Relaxed structures from a DFT study of the etch step (*Ge)GeCl3 + HCl(g) → *GeH + GeCl4(g) (HCl breaking the last Ge-Ge back bond; once the site has reacted with 2 HCl) on Ge(111), with one Cl on each top Ge atom

They can include metastable forms and reference structures, such as a clean host or a free molecule. Learned potentials proposed many of the starting structures, and made any amorphous part.

A slab (Cl9Ge54H9), relaxed in r2SCAN+rVV10 with the first 27 atoms held:
72
Lattice="11.9997 0 0 -5.9999 10.3921 0 0 0 25" pbc="T T F"
H 0 0 6
H 4 0 6
H 8 0 6
H -2 3.464 6
H 2 3.464 6
H 6 3.464 6
H -4 6.928 6
H 0 6.928 6
H 4 6.928 6
Ge 0 0 7.541
Ge 4 0 7.541
Ge 8 0 7.541
Ge -2 3.464 7.541
Ge 2 3.464 7.541
Ge 6 3.464 7.541
Ge -4 6.928 7.541
Ge 0 6.928 7.541
Ge 4 6.928 7.541
Ge 0 2.309 8.357
Ge 4 2.309 8.357
Ge 8 2.309 8.357
Ge -2 5.773 8.357
Ge 2 5.773 8.357
Ge 6 5.773 8.357
Ge -4 9.237 8.357
Ge 0 9.237 8.357
Ge 4 9.237 8.357
Ge 0.003 2.308 10.793
Ge 4.003 2.308 10.794
Ge 8.003 2.308 10.793
Ge -1.997 5.772 10.794
Ge 2.003 5.772 10.794
Ge 6.003 5.772 10.793
Ge -3.997 9.236 10.793
Ge 0.003 9.236 10.794
Ge 4.003 9.236 10.794
Ge 2.004 1.152 11.614
Ge 6.005 1.152 11.614
Ge 10.004 1.152 11.614
Ge 0.005 4.616 11.615
Ge 4.005 4.616 11.614
Ge 8.004 4.616 11.614
Ge -1.996 8.081 11.614
Ge 2.005 8.08 11.614
Ge 6.004 8.08 11.614
Ge 2.005 1.152 14.063
Ge 6.005 1.151 14.062
Ge 10.006 1.152 14.062
Ge 0.006 4.616 14.063
Ge 4.005 4.616 14.062
Ge 8.005 4.616 14.063
Ge -1.994 8.079 14.062
Ge 2.005 8.08 14.063
Ge 6.006 8.08 14.063
Ge -1.993 3.46 14.839
Ge 2.007 3.46 14.84
Ge 6.006 3.46 14.84
Ge -3.993 6.924 14.84
Ge 0.007 6.924 14.841
Ge 4.007 6.925 14.84
Ge -5.993 10.388 14.84
Ge -1.993 10.388 14.839
Ge 2.007 10.389 14.84
Cl -1.987 3.457 16.994
Cl 2.011 3.457 16.995
Cl 6.012 3.457 16.994
Cl -3.987 6.922 16.995
Cl 0.011 6.921 16.995
Cl 4.011 6.921 16.994
Cl -5.989 10.385 16.995
Cl -1.988 10.386 16.994
Cl 2.012 10.385 16.994

A slab (Cl10Ge54H10), relaxed in r2SCAN+rVV10 with the first 27 atoms held:
74
Lattice="11.9997 0 0 -5.9999 10.3921 0 0 0 25" pbc="T T F"
H 0 0 6
H 4 0 6
H 8 0 6
H -2 3.464 6
H 2 3.464 6
H 6 3.464 6
H -4 6.928 6
H 0 6.928 6
H 4 6.928 6
Ge 0 0 7.541
Ge 4 0 7.541
Ge 8 0 7.541
Ge -2 3.464 7.541
Ge 2 3.464 7.541
Ge 6 3.464 7.541
Ge -4 6.928 7.541
Ge 0 6.928 7.541
Ge 4 6.928 7.541
Ge 0 2.309 8.357
Ge 4 2.309 8.357
Ge 8 2.309 8.357
Ge -2 5.773 8.357
Ge 2 5.773 8.357
Ge 6 5.773 8.357
Ge -4 9.237 8.357
Ge 0 9.237 8.357
Ge 4 9.237 8.357
Ge 3.999 2.248 10.731
Ge -0.012 2.318 10.797
Ge 8.015 2.317 10.797
Ge -1.998 5.783 10.79
Ge 2.018 5.769 10.802
Ge 5.984 5.766 10.802
Ge -4.027 9.207 10.811
Ge 0.03 9.21 10.81
Ge 4.002 9.253 10.816
Ge 4.002 4.522 11.52
Ge 1.999 1.146 11.554
Ge 6.005 1.149 11.553
Ge 0.003 4.634 11.609
Ge 8.003 4.633 11.61
Ge -1.996 8.088 11.621
Ge 10.004 1.162 11.674
Ge 2.045 8.071 11.697
Ge 5.961 8.069 11.699
Ge 4.009 4.565 13.932
Ge 5.968 1.248 13.969
Ge 2.045 1.253 13.97
H 4.012 6.107 13.976
Ge -0.007 4.68 14.056
Ge 8.018 4.68 14.057
Ge -1.993 8.14 14.071
Ge 10.005 1.192 14.151
Ge 1.99 8.175 14.186
Ge 6.028 8.183 14.187
Ge 4.007 0.073 14.805
Ge 1.996 3.534 14.807
Ge 6.021 3.528 14.806
Ge 0.11 0.142 14.858
Ge 7.904 0.135 14.855
Ge -1.993 3.521 14.86
Ge -3.978 6.977 14.883
Ge -0.005 6.976 14.884
Ge 4.011 7.627 15.501
Cl 4.02 5.877 16.751
Cl 0.572 0.391 16.95
Cl 7.438 0.387 16.945
Cl 4.006 0.034 16.954
Cl 1.941 3.443 16.954
Cl 6.075 3.434 16.953
Cl -1.99 3.526 17.015
Cl -3.977 6.933 17.037
Cl 0.001 6.934 17.038
Cl 4.006 9.022 17.143

A slab (Cl11Ge54H11), relaxed in r2SCAN+rVV10 with the first 27 atoms held:
76
Lattice="11.9997 0 0 -5.9999 10.3921 0 0 0 25" pbc="T T F"
H 0 0 6
H 4 0 6
H 8 0 6
H -2 3.464 6
H 2 3.464 6
H 6 3.464 6
H -4 6.928 6
H 0 6.928 6
H 4 6.928 6
Ge 0 0 7.541
Ge 4 0 7.541
Ge 8 0 7.541
Ge -2 3.464 7.541
Ge 2 3.464 7.541
Ge 6 3.464 7.541
Ge -4 6.928 7.541
Ge 0 6.928 7.541
Ge 4 6.928 7.541
Ge 0 2.309 8.357
Ge 4 2.309 8.357
Ge 8 2.309 8.357
Ge -2 5.773 8.357
Ge 2 5.773 8.357
Ge 6 5.773 8.357
Ge -4 9.237 8.357
Ge 0 9.237 8.357
Ge 4 9.237 8.357
Ge 0.004 2.318 10.793
Ge 4.004 2.293 10.755
Ge 8.027 2.323 10.792
Ge -1.988 5.77 10.793
Ge 2.012 5.776 10.792
Ge 5.998 5.787 10.822
Ge -4.07 9.195 10.843
Ge -0.006 9.245 10.754
Ge 4.013 9.227 10.822
Ge 6.014 1.158 11.537
Ge 2.011 1.142 11.554
Ge 10.018 1.151 11.633
Ge 0.019 4.626 11.627
Ge 4.01 4.581 11.574
Ge 8.01 4.631 11.633
Ge -2.001 8.095 11.553
Ge 1.977 8.102 11.57
Ge 5.924 8.035 11.875
Ge 2.093 1.214 13.968
Ge 6.041 1.173 13.95
Ge 4.103 4.573 13.995
Ge -1.903 8.126 13.968
Ge 2.007 8.182 13.992
Ge 10.056 1.188 14.091
Ge 8.064 4.645 14.091
Ge 0.068 4.653 14.084
H 4.293 6.053 14.343
H 3.373 7.591 14.345
Ge 6.039 8.1 14.565
Ge 4.061 0.03 14.783
Ge 8.007 0.067 14.783
Ge 6.072 3.427 14.785
Ge 2.083 3.503 14.837
Ge 0.071 6.973 14.834
Ge 0.121 0.13 14.875
Ge -1.931 3.497 14.865
Ge -3.826 6.962 14.875
Cl 3.035 6.372 16.779
Cl 4.056 0.022 16.931
Cl 7.751 0.082 16.916
Cl 5.972 3.179 16.916
Cl 0.434 0.476 16.972
Cl 2.077 3.338 16.979
Cl -1.977 3.463 17.019
Cl -3.365 7.048 16.972
Cl -0.068 7.034 16.977
Ge 4.899 7.439 17.004
Cl 5.931 6.133 18.355
Cl 4.298 8.983 18.365

A slab (Cl11Ge54H11), relaxed in r2SCAN+rVV10 with the first 27 atoms held:
76
Lattice="11.9997 0 0 -5.9999 10.3921 0 0 0 25" pbc="T T F"
H 0 0 6
H 4 0 6
H 8 0 6
H -2 3.464 6
H 2 3.464 6
H 6 3.464 6
H -4 6.928 6
H 0 6.928 6
H 4 6.928 6
Ge 0 0 7.541
Ge 4 0 7.541
Ge 8 0 7.541
Ge -2 3.464 7.541
Ge 2 3.464 7.541
Ge 6 3.464 7.541
Ge -4 6.928 7.541
Ge 0 6.928 7.541
Ge 4 6.928 7.541
Ge 0 2.309 8.357
Ge 4 2.309 8.357
Ge 8 2.309 8.357
Ge -2 5.773 8.357
Ge 2 5.773 8.357
Ge 6 5.773 8.357
Ge -4 9.237 8.357
Ge 0 9.237 8.357
Ge 4 9.237 8.357
Ge -0.03 9.223 10.744
Ge 0.02 2.321 10.782
Ge 4.029 2.295 10.77
Ge 8.009 2.327 10.788
Ge -1.995 5.758 10.797
Ge 2.027 5.768 10.8
Ge 5.998 5.793 10.828
Ge -4.072 9.214 10.844
Ge 3.982 9.238 10.814
Ge 6.029 1.116 11.553
Ge 2.028 1.162 11.572
Ge 10.017 1.176 11.579
Ge 0.026 4.621 11.619
Ge 4.033 4.581 11.622
Ge -2.026 8.08 11.556
Ge 1.95 8.098 11.561
Ge 7.998 4.631 11.653
Ge 5.911 8.065 11.837
Ge 6.114 1.063 13.972
Ge 10.074 1.207 14.008
Ge 2.141 1.253 13.993
Ge -1.941 8.101 13.972
Ge 2.016 8.109 13.982
Ge 4.169 4.52 14.063
Ge 0.074 4.632 14.072
Ge 8.048 4.638 14.12
H 3.331 7.365 14.198
H 4.374 5.982 14.47
Ge 6.062 8.19 14.474
Ge 4.077 0.002 14.786
Ge 0.135 0.214 14.835
Ge 6.132 3.298 14.823
Ge 0.034 6.948 14.795
Ge 2.137 10.377 14.798
Ge -1.935 3.499 14.855
Ge 2.113 3.543 14.869
Ge -3.868 6.966 14.904
Ge 4.948 7.426 16.709
Cl 0.166 0.802 16.905
Cl 6.234 2.588 16.875
Cl -0.214 6.947 16.938
Cl 2.836 7.081 16.915
Cl -2.029 10.351 16.934
Cl 2.323 10.379 16.944
Cl -2.035 3.571 17.005
Cl 2.209 3.559 17.016
Cl -3.55 7.137 17.031
Cl 5.651 5.446 17.149
Cl 5.424 8.495 18.495

A slab (Cl11Ge54H11), relaxed in r2SCAN+rVV10 with the first 27 atoms held:
76
Lattice="11.9997 0 0 -5.9999 10.3921 0 0 0 27.5" pbc="T T F"
H 0 0 6
H 4 0 6
H 8 0 6
H -2 3.464 6
H 2 3.464 6
H 6 3.464 6
H -4 6.928 6
H 0 6.928 6
H 4 6.928 6
Ge 0 0 7.541
Ge 4 0 7.541
Ge 8 0 7.541
Ge -2 3.464 7.541
Ge 2 3.464 7.541
Ge 6 3.464 7.541
Ge -4 6.928 7.541
Ge 0 6.928 7.541
Ge 4 6.928 7.541
Ge 0 2.309 8.357
Ge 4 2.309 8.357
Ge 8 2.309 8.357
Ge -2 5.773 8.357
Ge 2 5.773 8.357
Ge 6 5.773 8.357
Ge -4 9.237 8.357
Ge 0 9.237 8.357
Ge 4 9.237 8.357
Ge -0.03 9.222 10.744
Ge 0.02 2.321 10.782
Ge 4.029 2.295 10.77
Ge 8.009 2.326 10.788
Ge -1.995 5.757 10.797
Ge 2.027 5.768 10.8
Ge 5.998 5.793 10.828
Ge -4.073 9.214 10.843
Ge 3.982 9.237 10.814
Ge 6.029 1.115 11.552
Ge 2.028 1.161 11.571
Ge 10.017 1.174 11.578
Ge 0.026 4.62 11.619
Ge 4.033 4.58 11.621
Ge -2.026 8.08 11.556
Ge 1.951 8.097 11.561
Ge 7.998 4.63 11.652
Ge 5.911 8.065 11.836
Ge 6.114 1.062 13.972
Ge 10.075 1.205 14.008
Ge 2.141 1.253 13.993
Ge -1.941 8.099 13.972
Ge 2.015 8.109 13.982
Ge 4.169 4.518 14.063
Ge 0.074 4.632 14.072
Ge 8.048 4.637 14.119
H 3.33 7.366 14.201
H 4.375 5.981 14.468
Ge 6.063 8.19 14.473
Ge 4.077 0 14.785
Ge 0.135 0.213 14.835
Ge 6.132 3.296 14.822
Ge 0.034 6.948 14.797
Ge 2.137 10.377 14.798
Ge -1.935 3.498 14.854
Ge 2.112 3.543 14.869
Ge -3.868 6.964 14.905
Ge 4.947 7.426 16.709
Cl 0.168 0.799 16.905
Cl 6.233 2.586 16.874
Cl -0.214 6.945 16.941
Cl 2.836 7.083 16.917
Cl -2.027 10.351 16.933
Cl 2.323 10.38 16.944
Cl -2.035 3.569 17.004
Cl 2.208 3.56 17.017
Cl -3.551 7.136 17.032
Cl 5.649 5.447 17.147
Cl 5.426 8.495 18.495

A slab (Cl12Ge54H12), relaxed in r2SCAN+rVV10 with the first 27 atoms held:
78
Lattice="11.9997 0 0 -5.9999 10.3921 0 0 0 27.5" pbc="T T F"
H 0 0 6
H 4 0 6
H 8 0 6
H -2 3.464 6
H 2 3.464 6
H 6 3.464 6
H -4 6.928 6
H 0 6.928 6
H 4 6.928 6
Ge 0 0 7.541
Ge 4 0 7.541
Ge 8 0 7.541
Ge -2 3.464 7.541
Ge 2 3.464 7.541
Ge 6 3.464 7.541
Ge -4 6.928 7.541
Ge 0 6.928 7.541
Ge 4 6.928 7.541
Ge 0 2.309 8.357
Ge 4 2.309 8.357
Ge 8 2.309 8.357
Ge -2 5.773 8.357
Ge 2 5.773 8.357
Ge 6 5.773 8.357
Ge -4 9.237 8.357
Ge 0 9.237 8.357
Ge 4 9.237 8.357
Ge 3.973 2.278 10.743
Ge -0.009 2.318 10.797
Ge 8.025 2.307 10.79
Ge 5.99 5.75 10.812
Ge -1.978 5.782 10.782
Ge 2.012 5.795 10.8
Ge -4.055 9.179 10.841
Ge 4.018 9.226 10.828
Ge 0.01 9.265 10.771
Ge 1.985 1.123 11.555
Ge 5.988 1.193 11.55
Ge 0.018 4.635 11.618
Ge 3.989 4.554 11.558
Ge 8.029 4.62 11.583
Ge -1.975 8.099 11.57
Ge 1.99 8.122 11.625
Ge 10.016 1.142 11.658
Ge 5.939 8.006 11.831
Ge 2.053 1.191 13.969
Ge 5.985 1.295 13.969
Ge 4.037 4.611 13.976
Ge 8.087 4.654 14.016
Ge -1.846 8.152 13.991
Ge 10.045 1.18 14.129
Ge 0.051 4.673 14.071
Ge 1.993 8.268 14.069
H 4.068 6.125 14.18
H 3.349 7.701 14.492
Ge 6.125 8.075 14.462
Ge 4.05 0.062 14.784
Ge 7.925 0.188 14.827
Ge 2.037 3.479 14.795
Ge 6.059 3.582 14.798
Ge -3.749 6.938 14.834
Ge 0.107 0.085 14.908
Ge -1.931 3.498 14.858
Ge 0.115 6.981 14.869
Ge 4.893 7.478 16.704
Cl 7.371 0.632 16.88
Cl 1.905 3.239 16.934
Cl 6.134 3.739 16.944
Cl 3.513 5.839 16.885
Cl -3.247 6.714 16.917
Cl -2.029 10.381 16.927
Cl 0.449 0.221 17.037
Cl -1.918 3.386 17.009
Cl 0.17 7.05 17.016
Cl 3.563 9.093 17.174
Cl 6.013 7.267 18.526
H -4.136 8.897 19.112
Cl -3.442 9.477 20.024

A slab (Cl12Ge54H12), relaxed in r2SCAN+rVV10 with the first 27 atoms held:
78
Lattice="11.9997 0 0 -5.9999 10.3921 0 0 0 27.5" pbc="T T F"
H 0 0 6
H 4 0 6
H 8 0 6
H -2 3.464 6
H 2 3.464 6
H 6 3.464 6
H -4 6.928 6
H 0 6.928 6
H 4 6.928 6
Ge 0 0 7.541
Ge 4 0 7.541
Ge 8 0 7.541
Ge -2 3.464 7.541
Ge 2 3.464 7.541
Ge 6 3.464 7.541
Ge -4 6.928 7.541
Ge 0 6.928 7.541
Ge 4 6.928 7.541
Ge 0 2.309 8.357
Ge 4 2.309 8.357
Ge 8 2.309 8.357
Ge -2 5.773 8.357
Ge 2 5.773 8.357
Ge 6 5.773 8.357
Ge -4 9.237 8.357
Ge 0 9.237 8.357
Ge 4 9.237 8.357
Ge 3.974 2.28 10.743
Ge -0.008 2.32 10.797
Ge 8.026 2.309 10.79
Ge -1.977 5.784 10.782
Ge 2.013 5.796 10.8
Ge 5.991 5.751 10.812
Ge -4.054 9.181 10.841
Ge 4.019 9.227 10.828
Ge 0.01 9.266 10.771
Ge 1.986 1.124 11.554
Ge 5.989 1.195 11.551
Ge 0.019 4.637 11.618
Ge 3.99 4.556 11.558
Ge 8.03 4.622 11.584
Ge -1.974 8.1 11.57
Ge 1.991 8.124 11.626
Ge 10.017 1.144 11.658
Ge 5.939 8.007 11.832
Ge 2.055 1.192 13.968
Ge 5.986 1.297 13.97
Ge 4.039 4.613 13.976
Ge 8.09 4.655 14.016
Ge -1.846 8.154 13.991
Ge 10.046 1.182 14.129
Ge 0.053 4.674 14.072
Ge 1.994 8.27 14.071
H 4.069 6.127 14.18
H 3.351 7.703 14.494
Ge 6.125 8.075 14.46
Ge 4.051 0.064 14.784
Ge 7.926 0.191 14.827
Ge 2.04 3.48 14.796
Ge 6.062 3.584 14.799
Ge -3.749 6.939 14.834
Ge 0.108 0.085 14.906
Ge -1.929 3.499 14.859
Ge 0.116 6.982 14.87
Ge 4.892 7.481 16.708
Cl 7.374 0.638 16.88
Cl 1.908 3.233 16.934
Cl 6.136 3.744 16.945
Cl 3.512 5.84 16.883
Cl -3.26 6.722 16.921
Cl -2.027 10.383 16.927
Cl 0.455 0.208 17.035
Cl -1.916 3.393 17.01
Cl 0.165 7.051 17.017
Cl 3.56 9.094 17.175
Cl 5.999 7.265 18.541
H -4.171 8.865 19.16
Cl -3.436 9.495 20.006

A slab (Cl12Ge54H12), relaxed in r2SCAN+rVV10 with the first 27 atoms held:
78
Lattice="11.9997 0 0 -5.9999 10.3921 0 0 0 27.5" pbc="T T F"
H 0 0 6
H 4 0 6
H 8 0 6
H -2 3.464 6
H 2 3.464 6
H 6 3.464 6
H -4 6.928 6
H 0 6.928 6
H 4 6.928 6
Ge 0 0 7.541
Ge 4 0 7.541
Ge 8 0 7.541
Ge -2 3.464 7.541
Ge 2 3.464 7.541
Ge 6 3.464 7.541
Ge -4 6.928 7.541
Ge 0 6.928 7.541
Ge 4 6.928 7.541
Ge 0 2.309 8.357
Ge 4 2.309 8.357
Ge 8 2.309 8.357
Ge -2 5.773 8.357
Ge 2 5.773 8.357
Ge 6 5.773 8.357
Ge -4 9.237 8.357
Ge 0 9.237 8.357
Ge 4 9.237 8.357
Ge 0.015 2.282 10.782
Ge 4.027 2.336 10.789
Ge 7.938 2.361 10.762
Ge -1.986 5.747 10.8
Ge 2.013 5.75 10.796
Ge -3.981 9.229 10.793
Ge -0.014 9.209 10.786
Ge 3.989 9.255 10.759
Ge 5.998 5.862 10.912
Ge 9.93 1.191 11.463
Ge 2.051 1.142 11.587
Ge 5.999 1.126 11.587
Ge 0.018 4.579 11.618
Ge 2.005 8.072 11.556
Ge 4.014 4.62 11.68
Ge 8.005 4.639 11.664
Ge -1.994 8.037 11.657
Ge 5.989 8.272 11.803
Ge 10.02 0.986 13.85
Ge 2.002 0.832 14.025
Ge 6.032 1.006 14.02
Ge 2.05 7.999 13.97
Ge 5.934 9.825 13.966
Ge 4.008 4.335 14.116
Ge 8.065 4.444 14.113
Ge 0.074 4.46 14.069
Ge -1.964 7.826 14.121
H 3.361 7.354 14.418
Ge 1.981 3.147 14.849
Ge 10.11 3.229 14.803
Ge 6.059 3.271 14.845
H 3.957 5.7 14.805
Ge 0.145 6.776 14.824
Ge -1.921 10.163 14.798
Ge 2.043 10.269 14.76
Ge 8.083 6.685 15.153
Cl 5.271 8.99 15.93
Cl 10.222 2.923 16.935
Cl 2.066 10.324 16.915
Cl 1.978 3.16 17.003
Cl 6.153 3.329 16.999
Cl 0.438 6.88 16.966
Cl -1.804 10.376 16.961
Cl -2.882 6.124 17.155
Ge -4.505 8.131 17.159
Cl 3.919 6.181 17.655
Ge 5.774 6.894 18.529
H -1.917 8.294 19.338
Cl 5.141 8.58 19.753
Cl 6.42 5.372 19.9
Cl -3.017 8.425 19.987

A slab (Cl8Ge53H12), relaxed in r2SCAN+rVV10 with the first 27 atoms held:
73
Lattice="11.9997 0 0 -5.9999 10.3921 0 0 0 27.5" pbc="T T F"
H 0 0 6
H 4 0 6
H 8 0 6
H -2 3.464 6
H 2 3.464 6
H 6 3.464 6
H -4 6.928 6
H 0 6.928 6
H 4 6.928 6
Ge 0 0 7.541
Ge 4 0 7.541
Ge 8 0 7.541
Ge -2 3.464 7.541
Ge 2 3.464 7.541
Ge 6 3.464 7.541
Ge -4 6.928 7.541
Ge 0 6.928 7.541
Ge 4 6.928 7.541
Ge 0 2.309 8.358
Ge 4 2.309 8.358
Ge 8 2.309 8.358
Ge -2 5.773 8.358
Ge 2 5.773 8.358
Ge 6 5.773 8.358
Ge -4 9.237 8.358
Ge 0 9.237 8.358
Ge 4 9.237 8.358
Ge 0.003 2.309 10.793
Ge 4.004 2.308 10.791
Ge 8.003 2.308 10.793
Ge -1.998 5.772 10.794
Ge 2.003 5.769 10.796
Ge 6.002 5.771 10.796
Ge -4.004 9.233 10.794
Ge 0.004 9.232 10.792
Ge 4 9.238 10.795
Ge 6.006 1.149 11.611
Ge 2.005 1.152 11.61
Ge 10.005 1.154 11.614
Ge 0.003 4.616 11.614
Ge 4.005 4.613 11.615
Ge 8.004 4.616 11.614
Ge -1.999 8.081 11.61
Ge 2.004 8.077 11.615
Ge 5.997 8.078 11.621
Ge 6.017 1.137 14.059
Ge 2.018 1.176 14.057
Ge 10.01 1.154 14.062
Ge 4.024 4.52 14.05
Ge 0.004 4.622 14.063
Ge 8.005 4.614 14.062
Ge -2.007 8.08 14.058
Ge 1.918 8.118 14.051
Ge 6.093 8.15 14.058
H 4.068 5.92 14.643
H 3.113 7.393 14.654
H 4.879 7.498 14.705
Ge 0.036 0.04 14.833
Ge 8.007 0.004 14.836
Ge 6.025 3.425 14.833
Ge -1.992 3.463 14.839
Ge 2.005 3.465 14.839
Ge -3.98 6.923 14.838
Ge -0.028 6.932 14.833
Ge -1.993 10.389 14.836
Cl 0.016 0.003 16.99
Cl -1.992 3.457 16.994
Cl 2.02 3.48 16.995
Cl 6.002 3.454 16.99
Cl 0.013 6.928 16.99
Cl 7.998 6.92 16.994
Cl -1.998 10.382 16.991
Cl 2.017 10.367 16.993

A slab (Cl8Ge53H12), relaxed in r2SCAN+rVV10 with the first 27 atoms held:
73
Lattice="11.9997 0 0 -5.9999 10.3921 0 0 0 27.5" pbc="T T F"
H 0 0 6
H 4 0 6
H 8 0 6
H -2 3.464 6
H 2 3.464 6
H 6 3.464 6
H -4 6.928 6
H 0 6.928 6
H 4 6.928 6
Ge 0 0 7.541
Ge 4 0 7.541
Ge 8 0 7.541
Ge -2 3.464 7.541
Ge 2 3.464 7.541
Ge 6 3.464 7.541
Ge -4 6.928 7.541
Ge 0 6.928 7.541
Ge 4 6.928 7.541
Ge 0 2.309 8.357
Ge 4 2.309 8.357
Ge 8 2.309 8.357
Ge -2 5.773 8.357
Ge 2 5.773 8.357
Ge 6 5.773 8.357
Ge -4 9.237 8.357
Ge 0 9.237 8.357
Ge 4 9.237 8.357
Ge 0.002 2.308 10.793
Ge 4.001 2.311 10.791
Ge 8.002 2.308 10.793
Ge -1.998 5.772 10.793
Ge 2.001 5.771 10.795
Ge 6.002 5.771 10.795
Ge -4.001 9.233 10.792
Ge 0.005 9.234 10.792
Ge 4.002 9.237 10.795
Ge 2.004 1.151 11.611
Ge 6.003 1.152 11.61
Ge 10.003 1.153 11.614
Ge 0.003 4.616 11.614
Ge 4.003 4.617 11.615
Ge 8.004 4.616 11.613
Ge -1.996 8.081 11.611
Ge 2.005 8.08 11.615
Ge 6.002 8.079 11.615
Ge 2 1.148 14.058
Ge 6.003 1.158 14.058
Ge 10.003 1.152 14.061
Ge 4 4.513 14.052
Ge 0.005 4.615 14.061
Ge 8.005 4.617 14.06
Ge -1.99 8.079 14.058
Ge 1.918 8.134 14.052
Ge 6.096 8.128 14.052
H 3.985 5.905 14.663
H 3.129 7.447 14.667
H 4.895 7.426 14.667
Ge 0.014 0.014 14.837
Ge 7.989 0.021 14.834
Ge 1.992 3.435 14.836
Ge 6.016 3.445 14.835
Ge -1.994 3.461 14.837
Ge -3.965 6.926 14.834
Ge -0.014 6.925 14.836
Ge -1.994 10.389 14.837
Cl -1.99 3.458 16.992
Cl 2.015 3.463 16.993
Cl 6.003 3.466 16.992
Cl -3.996 6.925 16.991
Cl 0.021 6.924 16.993
Cl -1.99 10.386 16.992
Cl 2.01 10.379 16.991
Cl 6.005 10.376 16.994
